Relaxed structures from a DFT study of a Si dangling bond (backed by two O and one Si) near the interface of SiO2 on Si(001) (model 2)

They can include metastable forms and reference structures, such as a clean host or a free molecule. Learned potentials proposed many of the starting structures, and made any amorphous part.

A reaction's end (FH6O84Si167, net moment 1 μB), relaxed in HSE06:
258
Lattice="12.1738 0 0 0 12.1738 0 0.0833 -0.0539 29.9199" pbc="T T T"
H 12.108 8.154 0.072
Si 9.053 6.925 0.226
Si 7.03 10.726 0.564
Si 4.115 5.241 0.681
O 7.842 7.906 0.693
Si 0.929 0.392 0.853
O 8.608 5.552 0.953
Si 10.06 2.992 1.128
O 3.914 6.793 1.082
Si 11.151 7.734 1.107
H 3.526 1.213 1.186
Si 4.915 1.74 1.25
Si 0.018 4.079 1.243
O 2.051 11.418 1.165
Si 10.912 11.622 1.296
O 3 9.091 1.898
Si 7.319 8.826 1.962
Si 6.161 0.038 2.23
Si 1.137 2.324 2.315
Si 8.743 4.579 2.26
Si 4.751 3.748 2.379
Si 3.557 7.644 2.426
Si 9.931 1.133 2.512
Si 12.055 6.055 2.478
Si 10.999 9.631 2.486
Si 2.525 10.552 2.465
Si 6.746 4.26 3.55
Si 5.598 7.996 3.525
Si 9.037 9.175 3.634
Si 4.366 11.485 3.623
Si 7.937 0.648 3.653
Si 2.968 2.995 3.683
Si 1.805 6.667 3.703
Si 10.282 5.45 3.838
Si 0.647 10.209 3.834
Si 11.658 1.805 3.892
Si 6.142 6.117 4.902
Si 3.693 1.155 4.974
Si 7.319 2.467 5
Si 2.404 4.83 5.048
Si 4.953 9.709 5.026
Si 8.503 10.982 5.026
Si 9.649 7.343 5.053
Si 0.063 12.094 5.132
Si 10.984 3.648 5.168
Si 1.24 8.42 5.168
Si 4.303 5.471 6.303
Si 1.912 0.554 6.411
Si 5.498 1.82 6.351
Si 9.124 3.024 6.428
Si 7.867 6.694 6.407
Si 11.517 7.885 6.425
Si 3.119 9.085 6.402
Si 6.718 10.352 6.41
Si 10.349 11.529 6.401
Si 0.633 4.266 6.483
Si 6.109 0.005 7.736
Si 4.895 3.653 7.708
Si 3.699 7.263 7.738
Si 9.755 1.183 7.755
Si 1.27 2.39 7.758
Si 8.515 4.865 7.759
Si 12.163 6.092 7.803
Si 7.293 8.522 7.766
Si 10.956 9.722 7.774
Si 2.502 10.913 7.766
Si 7.936 0.579 9.101
Si 11.606 1.766 9.098
Si 3.084 3.029 9.103
Si 6.701 4.244 9.114
Si 10.34 5.468 9.13
Si 1.853 6.709 9.107
Si 5.479 7.91 9.125
Si 9.126 9.116 9.111
Si 0.642 10.326 9.099
Si 4.308 11.564 9.113
Si 7.303 2.386 10.449
Si 10.976 3.605 10.415
Si 2.462 4.868 10.437
Si 3.684 1.197 10.479
Si 6.119 6.094 10.463
Si 9.746 7.316 10.471
Si 1.25 8.531 10.486
Si 4.888 9.75 10.48
Si 8.543 10.941 10.473
Si 0.046 12.125 10.492
Si 9.15 2.99 11.75
Si 0.622 4.235 11.756
Si 4.294 5.47 11.795
Si 7.93 6.738 11.831
Si 11.569 7.935 11.823
Si 6.714 10.368 11.824
Si 10.382 11.503 11.841
Si 1.881 0.552 11.861
Si 5.499 1.783 11.851
Si 3.064 9.177 11.851
Si 9.758 1.18 13.125
Si 1.275 2.433 13.114
Si 8.526 4.831 13.052
Si 12.137 6.054 13.084
Si 3.707 7.321 13.113
Si 4.92 3.649 13.156
Si 7.366 8.605 13.201
Si 6.058 12.122 13.247
Si 10.999 9.719 13.287
Si 2.459 10.93 13.337
Si 1.816 6.698 14.327
Si 11.618 1.801 14.415
Si 10.288 5.437 14.427
Si 7.927 0.598 14.493
Si 3.106 3.01 14.48
Si 6.769 4.272 14.481
Si 5.536 7.937 14.485
Si 9.154 9.168 14.675
Si 0.613 10.333 14.734
Si 4.301 11.477 14.749
Si 10.982 3.609 15.737
Si 2.551 4.952 15.661
Si 7.431 2.471 15.811
Si 6.371 6.186 15.778
Si 9.405 7.111 15.847
Si 1.121 8.295 15.896
Si 12.189 0.149 15.972
Si 3.705 1.261 15.95
Si 8.658 11.13 15.97
Si 4.789 9.487 16.089
O 7.877 6.646 16.402
Si 0.612 4.473 16.924
Si 4.252 5.96 16.996
Si 11.481 7.266 17.089
Si 10.166 0.324 17.223
Si 5.626 1.939 17.167
Si 9.369 2.635 17.16
Si 3.126 8.11 17.214
Si 1.818 0.899 17.309
O 12.113 5.836 17.57
O 6.213 0.711 18.055
O 5.332 3.207 18.149
Si 6.139 9.607 18.052
H 2.143 11.942 18.215
Si 1.443 2.969 18.476
O 11.373 8.102 18.467
O 9.12 3.412 18.61
Si 4.28 4.321 18.684
O 2.786 8.331 18.806
H 5.029 9.105 18.936
O 2.877 3.566 18.976
O 9.927 10.157 19.142
Si 5.989 11.66 19.08
O 8.924 7.804 19.416
Si 10.497 11.65 19.377
Si 7.346 8.194 19.484
Si 10.306 8.649 19.523
O 6.439 6.858 19.62
O 4.494 11.824 19.688
O 0.475 2.873 19.771
O 12.053 11.68 19.871
O 4.793 4.876 20.11
Si 8.885 3.244 20.211
O 7.058 11.728 20.287
Si 2.947 8.313 20.418
O 7.9 1.995 20.451
O 9.644 0.084 20.608
Si 5.368 6.264 20.693
O 2.266 0.088 20.877
O 10.303 2.947 20.917
O 4.127 7.295 20.903
O 11.06 8.678 20.937
F 7.173 8.965 20.87
O 3.289 9.799 20.917
Si 8.134 0.5 21.014
O 8.198 4.5 20.978
Si 3.617 11.369 20.958
O 1.516 7.919 21.056
Si 11.876 2.762 21.176
Si 0.694 12.118 21.212
O 0.074 1.317 21.789
O 11.723 6.391 21.824
Si 12.233 7.918 21.75
O 6.19 5.858 22.033
O 0.138 3.868 22.249
Si 7.311 4.719 22.333
O 0.611 10.986 22.334
O 4.466 11.62 22.298
H 7.99 0.41 22.467
O 6.636 3.306 22.764
Si 11.998 5.278 22.947
O 0.094 8.633 23.211
O 8.222 5.18 23.595
Si 12.198 10.204 23.599
Si 4.569 -0.039 23.813
O 4.966 1.517 23.755
O 1.122 5.765 23.751
O 10.688 10.732 23.832
O 10.786 5.248 23.994
Si 6.104 2.585 24.111
O 3.127 11.915 24.504
Si 9.404 4.759 24.622
O 5.687 11.356 24.66
O 9.516 3.148 24.761
O 8.186 10.615 24.808
O 7.301 1.82 24.903
O 0.948 10.485 24.904
O 5.45 3.719 25.043
O 3.209 5.204 25.039
O 5.585 6.329 24.975
O 6.309 8.847 24.986
Si 9.701 11.073 25.064
Si 1.627 5.386 25.219
O 9.639 0.513 25.268
Si 6.709 10.357 25.38
Si 8.814 1.89 25.485
Si 4.722 5.067 25.497
Si 2.361 10.961 25.544
O 0.954 3.964 25.65
Si 6.024 7.568 25.908
O 3.28 9.688 25.929
O 9.189 5.448 26.077
O 1.257 6.606 26.221
O 10.285 10.159 26.261
O 2.895 2.423 26.557
Si 1.37 2.89 26.794
O 7.351 7.209 26.753
O 0.435 1.545 26.86
O 4.828 7.875 26.949
O 2.118 11.729 26.939
O 6.654 10.508 27.01
O 8.775 2.208 27.064
O 4.728 5.105 27.112
H 3.612 2.607 27.169
Si 8.264 5.994 27.288
Si 3.713 8.967 27.319
O 12.008 8.493 27.526
Si 1.073 7.413 27.613
Si 11.111 9.859 27.603
Si 0.874 0.217 27.712
O 7.299 4.774 27.765
O 11.975 11.2 27.887
O 2.41 8.264 27.964
O 5.424 2.877 28.097
O 1.177 3.671 28.179
Si 5.765 4.468 28.154
O 5.484 0.255 28.305
O 4.414 10.01 28.355
Si 5.822 10.832 28.388
O 9.284 0.138 28.546
O 9.13 6.559 28.541
Si 8.867 1.7 28.576
O 0.892 6.256 28.75
O 9.996 9.768 28.798
Si 5.849 1.639 29.064
O 1.242 0.73 29.204
O 7.44 1.783 29.321
Si 1.302 4.776 29.325
O 9.853 2.633 29.445
O 5.478 5.093 29.605
Si 9.391 11.075 29.622
O 2.861 4.74 29.807

A reaction's end (FH5O84Si167), relaxed in HSE06:
257
Lattice="12.1738 0 0 0 12.1738 0 0.0833 -0.0539 29.9199" pbc="T T T"
H 12.097 8.16 0.073
Si 9.046 6.941 0.232
Si 7.029 10.743 0.553
Si 4.107 5.251 0.686
O 7.834 7.922 0.694
Si 0.932 0.403 0.839
O 8.597 5.568 0.956
Si 10.053 3.006 1.113
O 3.89 6.799 1.091
Si 11.143 7.747 1.114
H 3.527 1.225 1.17
Si 4.914 1.753 1.246
Si 0.011 4.097 1.24
O 2.044 11.426 1.173
Si 10.911 11.637 1.286
O 2.985 9.097 1.909
Si 7.309 8.843 1.962
Si 6.153 0.046 2.229
Si 1.129 2.336 2.308
Si 8.734 4.587 2.258
Si 4.741 3.756 2.383
Si 3.543 7.652 2.436
Si 9.922 1.146 2.501
Si 12.044 6.066 2.485
Si 10.991 9.648 2.487
Si 2.513 10.56 2.475
Si 5.587 8.006 3.528
Si 6.737 4.269 3.553
Si 9.028 9.187 3.637
Si 4.357 11.493 3.628
Si 7.931 0.658 3.651
Si 2.956 3.003 3.686
Si 1.792 6.674 3.715
Si 10.27 5.456 3.842
Si 0.635 10.217 3.843
Si 11.648 1.812 3.887
Si 6.129 6.125 4.907
Si 3.678 1.162 4.981
Si 7.307 2.474 5.003
Si 4.939 9.716 5.033
Si 8.491 10.992 5.031
Si 2.39 4.835 5.057
Si 9.635 7.35 5.057
Si 0.047 12.104 5.137
Si 10.972 3.652 5.171
Si 1.221 8.425 5.181
Si 4.289 5.476 6.312
Si 1.895 0.56 6.421
Si 5.485 1.827 6.357
Si 9.111 3.029 6.434
Si 7.854 6.701 6.414
Si 11.499 7.884 6.44
Si 3.102 9.091 6.412
Si 6.705 10.359 6.416
Si 10.336 11.536 6.41
Si 0.618 4.268 6.493
Si 6.095 0.011 7.744
Si 4.881 3.657 7.719
Si 3.679 7.267 7.748
Si 9.739 1.189 7.766
Si 1.252 2.395 7.773
Si 8.5 4.87 7.768
Si 12.141 6.086 7.822
Si 7.278 8.528 7.774
Si 10.937 9.725 7.785
Si 2.482 10.918 7.777
Si 7.921 0.58 9.111
Si 11.587 1.773 9.117
Si 3.069 3.034 9.116
Si 6.687 4.245 9.125
Si 1.833 6.712 9.121
Si 5.463 7.914 9.133
Si 9.108 9.116 9.126
Si 0.621 10.329 9.114
Si 4.291 11.569 9.121
Si 10.317 5.457 9.155
Si 3.669 1.2 10.491
Si 7.288 2.385 10.462
Si 10.943 3.593 10.458
Si 2.442 4.871 10.453
Si 6.1 6.096 10.472
Si 9.726 7.314 10.487
Si 1.226 8.532 10.504
Si 4.869 9.754 10.487
Si 8.527 10.943 10.488
Si 12.196 12.129 10.508
Si 9.118 2.951 11.805
Si 0.599 4.246 11.777
Si 4.275 5.48 11.808
Si 7.911 6.727 11.845
Si 11.544 7.936 11.847
Si 6.695 10.367 11.835
Si 1.861 0.56 11.869
Si 5.486 1.786 11.863
Si 3.044 9.184 11.86
Si 10.364 11.499 11.864
Si 1.245 2.438 13.123
Si 8.501 4.817 13.074
Si 12.122 6.064 13.117
Si 3.69 7.333 13.129
Si 9.71 1.127 13.203
Si 4.904 3.655 13.163
Si 7.351 8.6 13.206
Si 10.982 9.719 13.314
Si 2.433 10.94 13.342
Si 6.034 12.121 13.258
Si 11.598 1.789 14.434
Si 10.27 5.414 14.445
Si 1.802 6.734 14.357
Si 3.077 3.037 14.475
Si 6.746 4.259 14.51
Si 5.52 7.958 14.496
Si 7.872 0.506 14.591
Si 9.134 9.162 14.688
Si 4.269 11.495 14.744
Si 0.602 10.344 14.754
Si 2.541 4.979 15.666
Si 7.402 2.436 15.835
Si 10.97 3.591 15.761
Si 6.359 6.198 15.788
Si 9.401 7.105 15.839
Si 3.656 1.286 15.934
Si 1.16 8.341 15.949
Si 12.151 0.143 16
Si 4.863 9.559 16.109
Si 8.49 10.973 16.152
O 7.869 6.654 16.41
Si 0.607 4.486 16.926
Si 4.228 6.026 16.994
Si 11.483 7.285 17.094
Si 10.104 0.269 17.229
Si 5.555 1.987 17.163
Si 9.35 2.598 17.17
Si 1.789 0.923 17.324
Si 3.208 8.208 17.265
O 12.112 5.852 17.567
Si 6.742 9.963 17.551
O 5.32 3.331 18.046
O 5.991 0.826 18.197
H 2.161 11.977 18.222
Si 1.462 3.012 18.489
O 11.324 8.091 18.485
O 9.136 3.37 18.626
Si 4.277 4.399 18.666
O 2.989 8.498 18.87
O 2.899 3.608 18.991
Si 6.01 11.62 19.019
O 9.915 10.165 19.173
Si 7.286 8.343 19.294
O 8.839 7.849 19.395
Si 10.491 11.659 19.392
O 6.275 7.079 19.45
Si 10.251 8.642 19.531
O 4.525 11.382 19.623
O 0.504 2.952 19.792
O 12.058 11.696 19.848
O 4.875 4.928 20.07
Si 8.922 3.229 20.23
O 7.053 11.765 20.241
O 7.91 2.012 20.511
Si 2.945 8.313 20.479
O 9.644 0.087 20.632
Si 5.393 6.35 20.626
F 7.025 9.15 20.646
O 2.325 0.018 20.797
O 10.338 2.908 20.928
O 1.455 7.882 20.938
Si 8.123 0.495 21.018
O 8.271 4.517 20.97
O 4.093 7.264 20.959
O 10.989 8.632 20.953
Si 3.649 11.262 20.969
Si 11.915 2.767 21.191
O 3.234 9.726 21.183
Si 0.75 12.109 21.167
Si 12.209 7.895 21.716
O 0.178 1.322 21.757
O 11.724 6.364 21.819
O 6.32 5.987 21.909
O 4.533 11.699 22.235
O 0.133 3.85 22.304
Si 7.357 4.792 22.294
O 0.631 10.987 22.292
H 7.949 0.359 22.465
O 6.604 3.421 22.741
Si 12.012 5.28 22.966
O 0.124 8.633 23.163
O 8.255 5.224 23.576
Si 12.225 10.205 23.559
O 4.99 1.563 23.726
O 1.147 5.781 23.742
Si 4.607 0.003 23.768
O 10.715 10.734 23.809
O 10.813 5.294 24.029
Si 6.119 2.645 24.079
O 3.161 11.927 24.447
Si 9.42 4.795 24.624
O 5.722 11.39 24.615
O 7.332 1.87 24.836
O 9.545 3.184 24.754
O 8.21 10.63 24.794
O 0.981 10.491 24.856
O 3.228 5.227 25.038
O 5.604 6.351 24.964
O 6.324 8.874 24.973
Si 9.727 11.094 25.037
O 5.467 3.741 25.057
O 9.657 0.538 25.223
Si 1.645 5.405 25.214
Si 6.727 10.387 25.357
Si 8.833 1.916 25.451
Si 4.739 5.094 25.499
Si 2.388 10.985 25.498
O 0.972 3.982 25.641
Si 6.037 7.596 25.895
O 3.306 9.718 25.902
O 9.183 5.47 26.079
O 1.266 6.622 26.216
O 10.311 10.194 26.243
O 2.901 2.447 26.578
Si 1.374 2.913 26.796
O 7.356 7.237 26.752
O 0.442 1.565 26.857
O 4.836 7.9 26.93
O 2.129 11.76 26.887
O 8.772 2.209 27.036
O 6.657 10.548 26.986
O 4.741 5.142 27.114
H 3.617 2.641 27.189
Si 8.264 6.02 27.292
Si 3.723 8.996 27.296
O 12.014 8.509 27.515
Si 1.083 7.435 27.604
Si 11.124 9.88 27.59
Si 0.895 0.232 27.693
O 7.301 4.801 27.776
O 2.417 8.298 27.939
O 12.002 11.212 27.877
O 5.42 2.907 28.102
O 1.155 3.699 28.173
Si 5.767 4.497 28.162
O 5.484 0.283 28.294
O 4.421 10.037 28.334
Si 5.827 10.861 28.369
O 9.288 0.154 28.533
O 9.13 6.582 28.545
Si 8.868 1.716 28.554
O 0.912 6.285 28.749
O 10.003 9.79 28.779
Si 5.851 1.663 29.06
O 1.272 0.729 29.19
O 7.444 1.804 29.302
Si 1.301 4.799 29.323
O 9.853 2.652 29.426
O 5.474 5.118 29.613
Si 9.395 11.091 29.609
O 2.861 4.743 29.801
